Relaxed surfaces of CaGaC3 (Pmmm)

Miller indices refer to the conventional cell with roughly a = 4.3 Å, b = 7.8 Å, c = 4.4 Å. A slab's termination, or an adsorbate's site, needn't be the most stable one. Unless it was free, the lattice is the bulk crystal's, which may come from another functional.

A (001) slab (36 C, 12 Ca and 12 Ga atoms), relaxed in r2SCAN with the first 24 atoms held:
60
Lattice="4.2644 0 0 0 15.2249 0 0 0 28.0767" pbc="T T F"
Ca 0 0 11.862
Ca 0 3.806 11.862
Ca 0 7.612 11.862
Ca 0 11.419 11.862
C 1.414 0 14.038
C 2.85 0 14.038
C 0.717 1.286 14.038
C 3.548 1.286 14.038
Ga 2.132 2.644 14.038
Ga 2.132 4.969 14.038
C 0.717 6.326 14.038
C 3.548 6.326 14.038
C 1.414 7.612 14.038
C 2.85 7.612 14.038
C 0.717 8.899 14.038
C 3.548 8.899 14.038
Ga 2.132 10.256 14.038
Ga 2.132 12.581 14.038
C 0.717 13.938 14.038
C 3.548 13.938 14.038
Ca 0 0 16.214
Ca 0 3.806 16.214
Ca 0 7.612 16.214
Ca 0 11.419 16.214
Ca 0 1.031 7.641
Ca 0 5.036 8.085
Ga 2.132 3.276 9.37
C 0.714 6.978 9.529
C 3.55 6.978 9.529
Ga 2.132 13.217 9.461
C 1.409 8.241 9.599
C 2.855 8.241 9.599
Ga 2.132 10.875 9.589
C 0.719 14.602 9.559
C 3.545 14.602 9.559
C 0.71 9.498 9.713
C 3.554 9.498 9.713
C 1.411 0.648 9.763
C 2.854 0.648 9.763
C 0.718 1.929 9.899
C 3.546 1.929 9.899
Ga 2.132 5.648 10.222
Ga 2.132 13.26 17.854
C 0.718 9.541 18.178
C 3.546 9.541 18.178
C 1.411 8.261 18.314
C 2.854 8.261 18.314
C 0.71 1.885 18.364
C 3.554 1.885 18.364
C 1.409 0.628 18.477
C 2.855 0.628 18.477
Ga 2.132 3.262 18.488
C 0.719 6.989 18.517
C 3.545 6.989 18.517
C 0.714 14.591 18.548
C 3.55 14.591 18.548
Ga 2.132 5.605 18.616
Ga 2.132 10.888 18.707
Ca 0 12.648 19.992
Ca 0 8.643 20.436

A (001) slab (18 C, 6 Ca and 6 Ga atoms), relaxed in r2SCAN with the first 10 atoms held:
30
Lattice="4.2644 0 0 0 7.6124 0 0 0 25.9006" pbc="T T F"
Ca 0 0 11.862
Ca 0 3.806 11.862
C 1.414 0 14.038
C 2.85 0 14.038
C 0.717 1.286 14.038
C 3.548 1.286 14.038
Ga 2.132 2.644 14.038
Ga 2.132 4.969 14.038
C 0.717 6.326 14.038
C 3.548 6.326 14.038
Ca 0 0 7.461
Ca 0 3.806 7.586
Ga 2.132 2.636 9.619
Ga 2.132 4.976 9.619
C 1.414 0 9.66
C 2.851 0 9.66
C 0.713 1.282 9.679
C 3.551 1.282 9.679
C 0.713 6.33 9.679
C 3.551 6.33 9.679
Ca 0 0 16.217
Ca 0 3.806 16.44
C 1.403 0 18.396
C 2.862 0 18.396
C 0.71 1.266 18.395
C 3.554 1.266 18.395
C 0.71 6.347 18.395
C 3.554 6.347 18.395
Ga 2.132 2.636 18.484
Ga 2.132 4.977 18.484

A (010) slab (24 C, 8 Ca and 8 Ga atoms), relaxed in r2SCAN with the first 14 atoms held:
40
Lattice="4.2644 0 0 0 8.7044 0 0 0 30.2449" pbc="T T F"
C 0.717 0 12.603
C 3.548 0 12.603
C 0.717 4.352 12.603
C 3.548 4.352 12.603
Ga 2.132 0 13.96
Ga 2.132 4.352 13.96
Ca 0 2.176 15.122
Ca 0 6.528 15.122
Ga 2.132 0 16.285
Ga 2.132 4.352 16.285
C 0.717 0 17.642
C 3.548 0 17.642
C 0.717 4.352 17.642
C 3.548 4.352 17.642
Ca 0 6.528 7.77
Ga 2.132 4.634 8.557
Ga 2.132 8.423 8.557
C 0.723 4.473 10.029
C 3.542 4.473 10.029
C 0.723 8.584 10.029
C 3.542 8.584 10.029
Ca 0 2.176 11.023
C 1.412 4.364 11.314
C 2.853 4.364 11.314
C 1.412 8.693 11.314
C 2.853 8.693 11.314
Ca 0 6.528 11.375
C 1.412 0.012 18.93
C 2.853 0.012 18.93
Ca 0 2.176 18.87
C 1.412 4.34 18.93
C 2.853 4.34 18.93
Ca 0 6.528 19.222
C 0.723 0.121 20.216
C 3.542 0.121 20.216
C 0.723 4.231 20.216
C 3.542 4.231 20.216
Ga 2.132 0.282 21.688
Ga 2.132 4.071 21.688
Ca 0 2.176 22.475

A (011) slab (36 C, 12 Ca and 12 Ga atoms), relaxed in r2SCAN with the first 22 atoms held:
60
Lattice="4.2644 0 0 0 17.5375 0 0 0 26.3549" pbc="T T F"
Ca 0 1.08 11.288
Ca 0 9.849 11.288
Ga 2.132 4.455 11.865
Ga 2.132 13.224 11.865
C 0.717 3.277 12.539
C 3.548 3.277 12.539
C 0.717 12.046 12.539
C 3.548 12.046 12.539
C 1.414 2.16 13.177
C 2.85 2.16 13.177
Ca 0 6.545 13.177
C 1.414 10.929 13.177
C 2.85 10.929 13.177
Ca 0 15.313 13.177
C 0.717 1.043 13.816
C 3.548 1.043 13.816
C 0.717 9.812 13.816
C 3.548 9.812 13.816
Ga 2.132 8.634 14.49
Ga 2.132 17.402 14.49
Ca 0 3.24 15.067
Ca 0 12.009 15.067
Ca 0 17.049 7.159
Ga 2.132 2.716 8.516
Ga 2.132 11.416 8.576
C 0.711 9.944 8.833
C 3.554 9.944 8.833
C 0.726 1.28 8.862
C 3.539 1.28 8.862
Ca 0 4.922 9.249
Ca 0 13.703 9.22
C 1.411 0.053 9.254
C 2.854 0.053 9.254
C 1.405 8.754 9.258
C 2.859 8.754 9.258
C 0.712 16.432 9.823
C 3.552 16.432 9.823
C 0.713 7.643 9.884
C 3.552 7.643 9.884
Ga 2.132 6.689 10.918
Ga 2.132 15.52 10.925
Ga 2.132 6.4 15.437
Ga 2.132 15.107 15.43
C 0.713 5.446 16.471
C 3.552 5.446 16.471
C 0.712 14.195 16.532
C 3.552 14.195 16.532
C 1.405 4.335 17.097
C 2.859 4.335 17.097
Ca 0 8.167 17.106
C 1.411 13.036 17.1
C 2.854 13.036 17.1
Ca 0 16.924 17.135
C 0.711 3.145 17.522
C 3.554 3.145 17.522
C 0.726 11.809 17.493
C 3.539 11.809 17.493
Ga 2.132 1.673 17.779
Ga 2.132 10.373 17.839
Ca 0 13.578 19.195

A (021) slab (24 C, 8 Ca and 8 Ga atoms), relaxed in r2SCAN with the first 12 atoms held:
40
Lattice="4.2644 0 0 0 11.5636 0 0 0 27.5957" pbc="T T F"
C 1.414 3.276 12.365
C 2.85 3.276 12.365
Ga 2.132 8.293 13.24
C 0.717 2.429 13.334
C 3.548 2.429 13.334
Ca 0 4.914 13.798
Ca 0 10.696 13.798
C 0.717 7.399 14.262
C 3.548 7.399 14.262
Ga 2.132 1.536 14.355
C 1.414 6.552 15.23
C 2.85 6.552 15.23
Ca 0 10.016 7.998
Ga 2.132 2.407 8.51
C 0.708 0.993 8.702
C 3.557 0.993 8.702
C 1.408 11.53 9.477
C 2.856 11.53 9.477
Ga 2.132 4.555 9.867
C 0.718 10.622 10.39
C 3.546 10.622 10.39
Ca 0 6.597 10.502
Ca 0 1.559 11.033
Ga 2.132 9.435 11.133
C 0.709 4.024 11.322
C 3.555 4.024 11.322
Ga 2.132 11.32 15.941
C 0.719 5.688 16.191
C 3.545 5.688 16.191
Ca 0 8.37 16.519
Ca 0 2.027 16.77
Ga 2.132 4.498 17.077
C 0.711 10.814 17.232
C 3.553 10.814 17.232
C 1.409 9.952 18.17
C 2.856 9.952 18.17
Ca 0 5.808 18.918
C 0.712 8.943 18.93
C 3.553 8.943 18.93
Ga 2.132 7.698 19.719
